Relaxed structures from a DFT study of interstitial Sc in Si (Fd-3m)

They can include metastable forms and reference structures, such as a clean host or a free molecule. Learned potentials proposed many of the starting structures, and made any amorphous part.

A periodic cell (ScSi256, charge +3), relaxed in HSE06:
257
Lattice="-10.8781 10.8781 10.8781 10.8781 -10.8781 10.8781 10.8781 10.8781 -10.8781" pbc="T T T"
Si 10.898 8.154 -8.153
Si 8.241 10.878 -8.158
Si 6.899 9.417 -6.698
Si 5.438 10.878 -5.355
Si 8.248 8.068 -5.349
Si 12.241 6.8 -4.081
Si 4.055 9.495 -4.05
Si 6.821 12.261 -4.05
Si 6.78 6.769 -4.05
Si 9.547 9.536 -4.05
Si 4.096 14.987 -4.05
Si 2.722 5.438 -2.718
Si 8.166 5.423 -2.704
Si 13.6 5.44 -2.721
Si 5.443 8.154 -2.699
Si 10.893 8.15 -2.704
Si 2.714 10.883 -2.699
Si 8.162 10.873 -2.699
Si 5.433 13.602 -2.699
Si 2.711 16.333 -2.704
Si 4.08 1.358 -1.36
Si 9.509 1.364 -1.365
Si 1.363 4.078 -1.358
Si 6.793 4.073 -1.353
Si 12.227 4.089 -1.369
Si 4.074 6.793 -1.351
Si 9.516 6.8 -1.355
Si 1.354 9.514 -1.351
Si 1.36 14.956 -1.355
Si 6.798 9.518 -1.345
Si 4.078 12.238 -1.345
Si 0.02 0.005 -0.004
Si 5.438 0 0
Si 2.727 2.722 -0.002
Si 8.154 2.716 0.003
Si 13.587 2.729 -0.009
Si 5.44 5.438 0.004
Si 10.876 5.44 0.003
Si 0.015 5.455 -0.008
Si 2.722 8.162 0.004
Si 8.16 8.156 0.008
Si -0.002 10.88 0.004
Si 5.438 10.878 0.01
Si 2.716 13.6 0.008
Si 8.154 13.594 0.004
Si 0 16.316 0.003
Si 12.208 1.383 1.337
Si 17.777 1.461 1.259
Si 14.933 4.108 1.337
Si -1.332 20.373 1.337
Si 4.083 -1.36 1.36
Si 9.503 -1.36 1.36
Si 1.374 1.36 1.36
Si 6.793 1.36 1.36
Si -1.331 4.109 1.377
Si 4.08 4.08 1.362
Si 9.509 4.084 1.355
Si 1.365 6.805 1.365
Si 6.796 6.798 1.362
Si 12.232 6.807 1.355
Si -1.36 9.52 1.362
Si 4.078 9.518 1.364
Si 9.518 9.52 1.362
Si 1.358 12.236 1.362
Si 6.798 12.238 1.364
Si -1.356 14.949 1.355
Si 4.08 14.958 1.362
Si 1.367 17.672 1.355
Si 5.438 -2.72 2.72
Si 2.728 0 2.72
Si 8.148 0 2.72
Si 13.513 0 2.72
Sc 16.316 0 2.719
Si 0.02 2.724 2.714
Si 5.438 2.72 2.72
Si 10.857 2.724 2.725
Si 16.316 2.803 2.72
Si 2.722 5.44 2.718
Si 8.154 5.44 2.722
Si -2.716 5.46 2.714
Si 13.592 5.46 2.725
Si 0 8.162 2.718
Si 5.438 8.158 2.72
Si 10.876 8.162 2.722
Si -2.72 10.878 2.72
Si 2.718 10.878 2.72
Si 8.158 10.878 2.72
Si 0 13.594 2.722
Si 5.438 13.598 2.72
Si -2.716 16.296 2.725
Si 2.722 16.316 2.722
Si 4.08 -4.08 4.078
Si 9.509 -4.085 4.084
Si 1.374 -1.36 4.08
Si 6.793 -1.36 4.079
Si 12.208 -1.383 4.103
Si -1.332 1.383 4.103
Si 4.083 1.36 4.079
Si 9.503 1.36 4.08
Si -4.057 4.108 4.103
Si 1.367 4.085 4.084
Si 6.796 4.079 4.078
Si 12.208 4.109 4.062
Si -1.355 6.807 4.084
Si 4.08 6.799 4.078
Si 9.511 6.805 4.074
Si -4.08 9.523 4.079
Si 1.359 9.52 4.078
Si 6.798 9.518 4.075
Si -1.36 12.236 4.078
Si 4.078 12.238 4.075
Si 9.518 12.236 4.078
Si -4.08 14.942 4.08
Si 1.365 14.951 4.075
Si 6.796 14.958 4.078
Si -1.331 17.648 4.062
Si 14.856 1.461 4.18
Si 2.726 -2.722 5.442
Si 8.154 -2.717 5.436
Si 13.587 -2.729 5.449
Si 0.02 -0.006 5.444
Si 5.438 0 5.44
Si 10.857 0.005 5.444
Si -2.711 2.729 5.449
Si 2.722 2.716 5.436
Si 8.15 2.722 5.442
Si 0 5.44 5.436
Si 5.436 5.438 5.436
Si -5.445 5.46 5.444
Si 10.862 5.455 5.447
Si -2.724 8.162 5.436
Si 2.716 8.156 5.431
Si 8.155 8.162 5.435
Si -5.44 10.878 5.44
Si -0.002 10.876 5.436
Si 5.438 10.878 5.43
Si -2.718 13.59 5.442
Si 2.722 13.595 5.435
Si -5.435 16.296 5.444
Si 0.015 16.301 5.447
Si 13.507 2.809 5.529
Si 6.793 -4.073 6.793
Si 12.227 -4.089 6.809
Si 4.08 -1.358 6.799
Si 9.509 -1.365 6.804
Si 12.208 1.342 6.828
Si 1.367 1.364 6.804
Si 6.796 1.358 6.799
Si -1.351 4.089 6.809
Si 4.083 4.073 6.793
Si 9.513 4.078 6.798
Si -4.076 6.807 6.804
Si 1.36 6.8 6.794
Si 6.803 6.794 6.79
Si 12.238 6.803 6.798
Si -6.798 9.52 6.799
Si -1.367 9.523 6.793
Si 4.078 9.518 6.784
Si 9.523 9.514 6.79
Si -4.082 12.236 6.799
Si 1.354 12.243 6.791
Si 6.798 12.238 6.784
Si -6.805 14.949 6.804
Si -1.362 14.953 6.798
Si 4.074 14.963 6.79
Si 8.166 -5.423 8.143
Si 2.711 5.423 8.143
Si -0.017 8.15 8.143
Si 5.433 8.154 8.138
Si 2.714 10.873 8.138
Si 8.162 10.883 8.138
Si 5.444 13.602 8.138
Si 5.44 -2.716 8.158
Si 10.876 -2.717 8.16
Si 2.722 -0.002 8.16
Si 8.154 0.002 8.16
Si 0 2.716 8.16
Si 5.436 2.716 8.158
Si 10.861 2.727 8.174
Si -2.723 5.44 8.16
Si 8.155 5.438 8.158
Si -5.442 8.162 8.16
Si 10.878 8.162 8.158
Si -8.156 10.88 8.158
Si -2.724 10.876 8.158
Si -5.438 13.594 8.16
Si -0.002 13.595 8.158
Si 6.78 -6.77 9.489
Si 4.074 -4.071 9.513
Si 9.516 -4.075 9.52
Si 1.365 -1.355 9.525
Si 6.796 -1.358 9.518
Si -1.356 1.364 9.527
Si 4.08 1.358 9.518
Si 9.511 1.355 9.525
Si -4.076 4.084 9.527
Si 1.36 4.075 9.52
Si 6.803 4.071 9.513
Si -6.795 6.805 9.525
Si -1.365 6.8 9.52
Si 4.096 6.769 9.489
Si 9.527 6.789 9.509
Si -9.511 9.514 9.513
Si -4.082 9.52 9.518
Si 1.329 9.536 9.489
Si 6.821 9.495 9.49
Si 4.055 12.261 9.49
Si 8.248 -8.069 10.788
Si 2.628 8.068 10.788
Si 5.438 10.878 10.794
Si 5.444 -5.419 10.874
Si 2.722 -2.716 10.881
Si 8.16 -2.712 10.876
Si 0 -0.002 10.882
Si 5.438 0 10.878
Si 2.716 2.712 10.876
Si 8.155 2.716 10.881
Si -5.442 5.44 10.882
Si -0.017 5.423 10.87
Si 5.433 5.418 10.874
Si 8.167 8.149 10.869
Si -8.156 8.162 10.881
Si -2.728 8.156 10.876
Si -0.022 10.873 10.874
Si 3.977 9.417 12.137
Si 6.798 -4.065 12.238
Si 4.078 -1.356 12.238
Si 1.358 1.358 12.24
Si 6.798 1.355 12.238
Si -1.367 4.073 12.243
Si 4.078 4.064 12.238
Si -4.082 6.798 12.24
Si 6.821 6.77 12.215
Si 1.329 6.769 12.256
Si 5.438 -2.71 13.598
Si 2.718 0 13.598
Si -0.002 2.716 13.596
Si 5.438 2.71 13.598
Si -2.724 5.438 13.596
Si 2.714 5.418 13.592
Si 5.438 8.075 13.598
Si -0.022 8.154 13.592
Si 4.078 -4.065 14.958
Si 1.359 -1.358 14.956
Si 4.078 1.355 14.958
Si 1.353 4.071 14.962
Si 4.055 6.77 14.981
Si 2.716 -2.712 16.32
Si 0 0.002 16.314
Si -2.718 2.722 16.31
Si 2.722 2.716 16.314
Si -5.438 5.44 16.314
Si -0.002 5.438 16.314
Si 1.365 1.355 17.671
Si -1.362 4.078 17.673
Si 0.015 2.727 19.021
Si -1.331 1.342 20.367

A periodic cell (ScSi256, charge +2, net moment 1 μB), relaxed in HSE06:
257
Lattice="-10.8781 10.8781 10.8781 10.8781 -10.8781 10.8781 10.8781 10.8781 -10.8781" pbc="T T T"
Si 9.501 6.78 -6.782
Si 6.78 9.501 -6.782
Si 13.679 8.072 -5.353
Si 8.151 8.152 -5.432
Si 10.87 10.87 -5.392
Si 8.072 13.679 -5.353
Si 9.514 4.074 -4.075
Si 6.792 6.792 -4.073
Si 9.501 9.501 -4.061
Si 12.222 6.769 -4.049
Si 6.768 12.222 -4.049
Si 10.879 2.717 -2.719
Si 8.16 5.438 -2.719
Si 13.603 5.423 -2.703
Si 5.438 8.16 -2.719
Si 10.881 8.156 -2.704
Si 2.717 10.88 -2.719
Si 8.156 10.881 -2.704
Si 5.422 13.604 -2.703
Si 9.519 1.359 -1.36
Si 14.953 1.363 -1.363
Si 6.801 4.078 -1.359
Si 12.234 4.071 -1.352
Si 4.078 6.802 -1.359
Si 9.514 6.795 -1.354
Si 1.359 9.52 -1.36
Si 6.795 9.515 -1.354
Si 4.071 12.235 -1.352
Si 1.362 14.953 -1.363
Si 2.784 2.785 -0.065
Si 10.878 0.001 0
Si 8.163 2.721 -0.002
Si 13.596 2.715 0.005
Si 5.449 5.45 -0.005
Si 10.879 5.438 0.002
Si 2.721 8.164 -0.002
Si 8.159 8.16 0.003
Si 0.001 10.878 0
Si 5.438 10.88 0.002
Si 10.876 10.877 0.006
Si 2.714 13.596 0.004
Si 1.438 1.44 1.279
Si 17.663 1.371 1.348
Si 1.37 17.664 1.348
Si 9.521 -1.359 1.36
Si 14.947 -1.36 1.359
Si 6.809 1.36 1.359
Si 12.235 1.358 1.361
Si 4.1 4.101 1.374
Si 9.519 4.08 1.36
Si 14.953 4.082 1.356
Si 1.359 6.81 1.359
Si 6.802 6.803 1.363
Si 12.236 6.798 1.36
Si -1.359 9.522 1.36
Si 4.079 9.52 1.36
Si 9.517 9.518 1.362
Si 1.358 12.235 1.361
Si 6.798 12.237 1.361
Si -1.36 14.947 1.359
Si 4.081 14.953 1.356
Si 10.878 -2.719 2.718
Sc 0.004 0.005 2.714
Si 2.822 -0.015 2.735
Si 8.165 0 2.719
Si 13.591 -0.001 2.721
Si 18.989 -0.008 2.727
Si 5.457 2.726 2.717
Si 10.878 2.719 2.718
Si 16.304 2.72 2.722
Si -0.015 2.825 2.734
Si 8.163 5.442 2.718
Si 13.595 5.439 2.72
Si 2.726 5.458 2.717
Si -0.001 8.166 2.719
Si 5.441 8.163 2.718
Si 10.879 8.159 2.719
Si -2.72 10.879 2.718
Si 2.719 10.878 2.718
Si 8.158 10.879 2.719
Si -0.002 13.591 2.721
Si 5.439 13.596 2.72
Si 2.72 16.304 2.722
Si -0.008 18.99 2.727
Si 9.519 -4.078 4.077
Si 14.951 -4.083 4.083
Si 6.808 -1.36 4.079
Si 12.235 -1.36 4.08
Si 4.11 1.383 4.103
Si 9.521 1.36 4.078
Si 14.947 1.36 4.079
Si 1.383 4.112 4.103
Si 6.808 4.085 4.083
Si 12.237 4.078 4.076
Si -1.36 6.809 4.079
Si 4.085 6.809 4.083
Si 9.52 6.8 4.077
Si -4.079 9.52 4.077
Si 1.359 9.522 4.078
Si 6.799 9.521 4.077
Si -1.361 12.235 4.08
Si 4.078 12.237 4.076
Si 1.36 14.947 4.079
Si -4.084 14.952 4.083
Si 1.492 -1.448 4.167
Si -1.447 1.494 4.166
Si 10.879 -5.436 5.434
Si 8.164 -2.721 5.44
Si 13.594 -2.718 5.438
Si 5.458 -0.001 5.445
Si 10.878 0.001 5.438
Si 16.301 0.003 5.441
Si 2.726 2.727 5.446
Si 8.161 2.716 5.436
Si 13.592 2.721 5.44
Si 5.439 5.44 5.436
Si 10.877 5.436 5.433
Si -0.002 5.459 5.446
Si -2.721 8.164 5.44
Si 2.716 8.162 5.436
Si 8.157 8.157 5.433
Si 0 10.879 5.439
Si 5.435 10.877 5.433
Si -2.719 13.595 5.438
Si 2.721 13.592 5.44
Si 0.003 16.302 5.441
Si 6.802 -4.078 6.798
Si 12.234 -4.075 6.795
Si 9.52 -1.357 6.798
Si 14.951 -1.363 6.803
Si 4.106 -1.345 6.825
Si 1.37 1.371 6.812
Si 6.808 1.363 6.806
Si 12.237 1.359 6.799
Si -1.346 4.106 6.825
Si 4.085 4.086 6.805
Si 9.522 4.073 6.792
Si 14.953 4.079 6.798
Si -4.079 6.803 6.798
Si 1.362 6.809 6.806
Si 6.799 6.8 6.794
Si 12.24 6.791 6.788
Si -1.358 9.52 6.798
Si 4.072 9.523 6.792
Si 9.518 9.518 6.788
Si -4.076 12.234 6.795
Si 1.358 12.237 6.799
Si 6.791 12.241 6.788
Si 4.078 14.953 6.798
Si 13.602 -5.428 8.148
Si 8.152 5.425 8.144
Si 5.424 8.153 8.144
Si 10.876 8.152 8.139
Si 8.152 10.877 8.139
Si -5.429 13.603 8.148
Si 8.161 -5.438 8.157
Si 5.453 -2.725 8.173
Si 10.879 -2.715 8.156
Si 2.72 -0.003 8.171
Si 8.164 -0.001 8.161
Si -0.003 2.721 8.172
Si 5.44 2.717 8.159
Si 10.877 2.718 8.158
Si 2.717 5.441 8.159
Si 13.595 5.438 8.157
Si -2.726 5.454 8.173
Si -5.439 8.161 8.157
Si -0.001 8.165 8.162
Si -2.716 10.88 8.156
Si 2.717 10.878 8.158
Si 5.438 13.595 8.157
Si 6.792 -6.792 9.512
Si 12.223 -6.777 9.497
Si 4.078 -4.078 9.522
Si 9.514 -4.069 9.512
Si 1.36 -1.36 9.528
Si 6.805 -1.355 9.525
Si -1.36 1.36 9.529
Si 4.081 1.363 9.523
Si 9.521 1.359 9.519
Si -4.079 4.079 9.522
Si 1.362 4.082 9.523
Si 6.799 4.075 9.519
Si -6.793 6.792 9.511
Si -1.356 6.805 9.525
Si 4.075 6.8 9.519
Si 9.532 6.772 9.491
Si -4.07 9.515 9.512
Si 1.359 9.522 9.519
Si 6.772 9.533 9.491
Si -6.778 12.224 9.497
Si 8.072 8.072 10.797
Si 10.863 10.863 10.772
Si 8.151 -8.152 10.871
Si 5.438 -5.438 10.88
Si 10.88 -5.42 10.871
Si 2.721 -2.721 10.883
Si 8.161 -2.716 10.881
Si 5.439 0 10.88
Si -2.722 2.721 10.883
Si 2.714 2.715 10.88
Si 8.157 2.714 10.876
Si -5.438 5.438 10.88
Si -0.001 5.439 10.88
Si 5.422 5.423 10.872
Si 10.875 5.426 10.877
Si -8.152 8.151 10.871
Si -2.717 8.161 10.881
Si 2.714 8.157 10.876
Si -5.421 10.88 10.871
Si 5.426 10.876 10.877
Si 9.431 9.431 12.103
Si 9.494 -6.767 12.214
Si 6.791 -4.069 12.235
Si 4.078 -1.357 12.238
Si 1.358 1.358 12.24
Si 6.798 1.359 12.239
Si -1.357 4.078 12.238
Si 4.071 4.071 12.241
Si -4.07 6.792 12.235
Si 1.358 6.799 12.239
Si -6.768 9.495 12.215
Si 6.768 6.769 12.254
Si 8.152 -5.42 13.599
Si 5.435 -2.714 13.598
Si 2.719 0.001 13.597
Si 0.001 2.72 13.597
Si 5.438 2.717 13.596
Si -2.715 5.436 13.598
Si 2.717 5.438 13.596
Si 8.156 5.424 13.595
Si -5.421 8.152 13.599
Si 5.423 8.156 13.595
Si 6.772 -6.772 14.942
Si -6.772 6.772 14.943
Si 4.072 -4.073 14.953
Si 1.359 -1.359 14.954
Si -1.359 1.36 14.954
Si 4.079 1.359 14.956
Si -4.073 4.073 14.953
Si 1.359 4.08 14.956
Si 5.424 -5.425 16.323
Si 2.716 -2.717 16.313
Si -0.001 0 16.31
Si 5.441 0.002 16.312
Si -2.717 2.716 16.313
Si 2.721 2.721 16.312
Si -5.425 5.425 16.323
Si 5.438 5.438 16.316
Si 4.085 -1.363 17.667
Si 1.359 1.36 17.666
Si -1.364 4.086 17.667
Si 4.078 4.078 17.674
Si 2.726 0.002 19.018
Si 0.002 2.727 19.018
Si 1.383 -1.384 20.364
Si -1.384 1.384 20.364

A periodic cell (ScSi256, charge +1), relaxed in r2SCAN:
257
Lattice="-10.8885 10.8885 10.8885 10.8885 -10.8885 10.8885 10.8885 10.8885 -10.8885" pbc="T T T"
Si 10.869 8.15 -8.147
Si 8.149 10.87 -8.148
Si 9.514 6.793 -6.791
Si 6.793 9.514 -6.792
Si 5.442 5.443 -5.444
Si 13.682 8.09 -5.367
Si 8.16 8.161 -5.438
Si 10.869 10.87 -5.428
Si 8.089 13.682 -5.368
Si 9.524 4.079 -4.079
Si 6.799 6.799 -4.077
Si 12.234 6.777 -4.055
Si 4.079 9.524 -4.08
Si 9.514 9.514 -4.071
Si 6.777 12.234 -4.055
Si 10.889 2.721 -2.721
Si 8.165 5.443 -2.72
Si 13.614 5.429 -2.706
Si 5.442 8.166 -2.72
Si 10.888 8.165 -2.71
Si 2.72 10.889 -2.721
Si 8.165 10.889 -2.71
Si 5.428 13.614 -2.707
Si 9.528 1.361 -1.361
Si 14.971 1.364 -1.361
Si 6.807 4.082 -1.359
Si 12.247 4.074 -1.352
Si 4.081 6.807 -1.359
Si 9.524 6.802 -1.357
Si 1.36 9.529 -1.361
Si 6.801 9.524 -1.357
Si 4.074 12.248 -1.352
Si 1.363 14.971 -1.361
Si 2.776 2.776 -0.054
Si 10.889 0.002 0.001
Si 16.326 0 0.003
Si 8.169 2.722 0
Si 13.61 2.717 0.005
Si 10.889 5.443 0.002
Si 5.451 5.452 -0.003
Si 2.722 8.17 0
Si 8.166 8.166 0.002
Si 0.001 10.889 0.001
Si 5.442 10.889 0.001
Si 10.886 10.886 0.004
Si 2.716 13.61 0.005
Si 0 16.327 0.003
Si 1.433 1.436 1.287
Si 9.53 -1.359 1.361
Si 14.966 -1.36 1.361
Si 6.811 1.361 1.361
Si 12.248 1.358 1.364
Si 17.697 1.363 1.359
Si 4.1 4.1 1.376
Si 9.528 4.083 1.362
Si 14.971 4.083 1.358
Si 1.36 6.812 1.361
Si 6.807 6.808 1.365
Si 12.249 6.805 1.361
Si -1.36 9.53 1.361
Si 4.083 9.529 1.362
Si 9.525 9.526 1.363
Si 1.358 12.249 1.364
Si 6.804 12.25 1.361
Si -1.361 14.966 1.361
Si 4.083 14.972 1.358
Si 1.362 17.697 1.359
Si 10.889 -2.721 2.72
Si 16.32 -2.723 2.722
Sc 0.02 0.021 2.7
Si 8.17 0 2.722
Si 13.607 -0.002 2.724
Si 5.46 2.731 2.723
Si 10.889 2.721 2.72
Si 16.326 2.719 2.722
Si 8.171 5.448 2.722
Si 13.611 5.443 2.72
Si 2.73 5.461 2.723
Si -0.001 8.171 2.722
Si 5.447 8.172 2.722
Si 10.89 8.167 2.721
Si -2.722 10.889 2.72
Si 2.721 10.89 2.72
Si 8.167 10.891 2.721
Si -0.003 13.607 2.724
Si 5.442 13.611 2.721
Si -2.723 16.32 2.722
Si 2.718 16.327 2.722
Si 2.847 -0.029 2.752
Si -0.029 2.849 2.751
Si 9.528 -4.08 4.079
Si 14.967 -4.087 4.086
Si 6.81 -1.36 4.082
Si 12.247 -1.362 4.085
Si 4.116 1.384 4.107
Si 9.53 1.361 4.082
Si 14.966 1.361 4.082
Si 1.383 4.117 4.107
Si 6.816 4.09 4.086
Si 12.25 4.081 4.078
Si -1.361 6.81 4.082
Si 4.089 6.817 4.086
Si 9.53 6.808 4.082
Si -4.081 9.529 4.08
Si 1.361 9.53 4.082
Si 6.807 9.531 4.082
Si -1.363 12.248 4.085
Si 4.08 12.25 4.079
Si -4.087 14.968 4.086
Si 1.36 14.966 4.082
Si 1.511 -1.435 4.157
Si -1.435 1.511 4.156
Si 10.888 -5.44 5.438
Si 8.169 -2.721 5.443
Si 13.608 -2.722 5.445
Si 10.889 0.002 5.443
Si 16.32 0 5.445
Si 2.729 2.73 5.448
Si 8.17 2.72 5.443
Si 13.608 2.723 5.444
Si 5.444 5.445 5.443
Si 10.889 5.44 5.436
Si -2.722 8.17 5.443
Si 2.719 8.171 5.443
Si 8.167 8.167 5.441
Si 0.001 10.889 5.443
Si 5.439 10.89 5.437
Si -2.723 13.609 5.445
Si 2.722 13.608 5.444
Si 0 16.32 5.445
Si 5.461 0.003 5.452
Si 0.003 5.462 5.452
Si 6.808 -4.081 6.804
Si 12.245 -4.08 6.803
Si 9.528 -1.357 6.803
Si 4.105 -1.346 6.827
Si 1.362 1.363 6.802
Si 6.817 1.364 6.815
Si 12.249 1.361 6.806
Si -1.347 4.106 6.827
Si 4.087 4.088 6.81
Si 9.532 4.078 6.8
Si 14.969 4.082 6.804
Si -4.082 6.808 6.804
Si 1.363 6.818 6.815
Si 6.806 6.807 6.802
Si 12.252 6.796 6.793
Si -1.358 9.529 6.803
Si 4.078 9.533 6.8
Si 9.528 9.528 6.8
Si -4.081 12.246 6.803
Si 1.36 12.25 6.806
Si 6.795 12.252 6.793
Si 4.082 14.969 6.804
Si 10.891 8.158 8.148
Si 8.158 10.892 8.149
Si 8.167 -5.443 8.165
Si 13.613 -5.437 8.159
Si 5.455 -2.725 8.178
Si 10.888 -2.716 8.162
Si 2.718 0.001 8.172
Si 8.173 0.001 8.171
Si 0 2.719 8.173
Si 5.445 2.722 8.167
Si 10.889 2.723 8.167
Si 2.721 5.446 8.167
Si 8.163 5.433 8.155
Si 13.61 5.443 8.164
Si -2.726 5.456 8.178
Si -5.444 8.168 8.165
Si 0.001 8.174 8.171
Si 5.432 8.164 8.155
Si -2.717 10.889 8.163
Si 2.722 10.89 8.167
Si -5.438 13.614 8.159
Si 5.443 13.61 8.165
Si 6.8 -6.801 9.523
Si 12.234 -6.788 9.51
Si 4.082 -4.082 9.53
Si 9.524 -4.072 9.52
Si 1.36 -1.36 9.533
Si 6.81 -1.356 9.532
Si -1.361 1.361 9.533
Si 4.083 1.364 9.528
Si 9.531 1.362 9.53
Si -4.083 4.082 9.53
Si 1.363 4.084 9.528
Si 6.806 4.081 9.528
Si -6.802 6.801 9.523
Si -1.356 6.811 9.532
Si 4.08 6.807 9.528
Si 9.541 6.784 9.504
Si -4.073 9.524 9.521
Si 1.361 9.532 9.53
Si 6.783 9.542 9.505
Si -6.789 12.235 9.51
Si 8.089 8.089 10.817
Si 10.859 10.86 10.761
Si 8.162 -8.159 10.881
Si 5.443 -5.442 10.889
Si 10.887 -5.427 10.879
Si 2.722 -2.722 10.891
Si 8.167 -2.718 10.891
Si 5.442 0.002 10.888
Si -2.723 2.723 10.891
Si 2.716 2.717 10.889
Si 8.166 2.72 10.888
Si -5.443 5.444 10.889
Si 0.001 5.443 10.888
Si 5.428 5.429 10.885
Si -8.16 8.163 10.881
Si -2.718 8.167 10.891
Si 2.719 8.167 10.888
Si -5.428 10.887 10.88
Si 9.454 9.454 12.098
Si 9.503 -6.772 12.226
Si 6.795 -4.071 12.247
Si 4.08 -1.356 12.249
Si 6.804 1.361 12.25
Si -1.357 4.081 12.249
Si -4.072 6.796 12.247
Si 1.361 6.805 12.25
Si -6.773 9.504 12.227
Si 1.358 1.359 12.25
Si 4.074 4.074 12.251
Si 6.776 6.777 12.265
Si 8.158 -5.426 13.607
Si 5.439 -2.714 13.609
Si 2.721 0.002 13.61
Si 0.001 2.721 13.61
Si 5.442 2.721 13.61
Si -2.715 5.44 13.61
Si 2.72 5.443 13.61
Si -5.427 8.159 13.607
Si 6.783 -6.782 14.957
Si 4.078 -4.078 14.966
Si 1.361 -1.359 14.969
Si -1.36 1.362 14.969
Si 4.083 1.361 14.97
Si -4.078 4.078 14.967
Si 1.36 4.084 14.97
Si -6.783 6.783 14.957
Si 5.432 -5.433 16.336
Si 2.719 -2.721 16.328
Si -0.001 0 16.328
Si 5.447 0 16.327
Si -2.722 2.72 16.328
Si 2.722 2.723 16.329
Si -5.433 5.433 16.336
Si 4.09 -1.364 17.683
Si 1.36 1.361 17.687
Si -1.365 4.09 17.682
Si 4.081 4.082 17.692
Si 2.73 -0.001 19.038
Si -0.002 2.732 19.038
Si 1.383 -1.385 20.382
Si -1.385 1.384 20.382
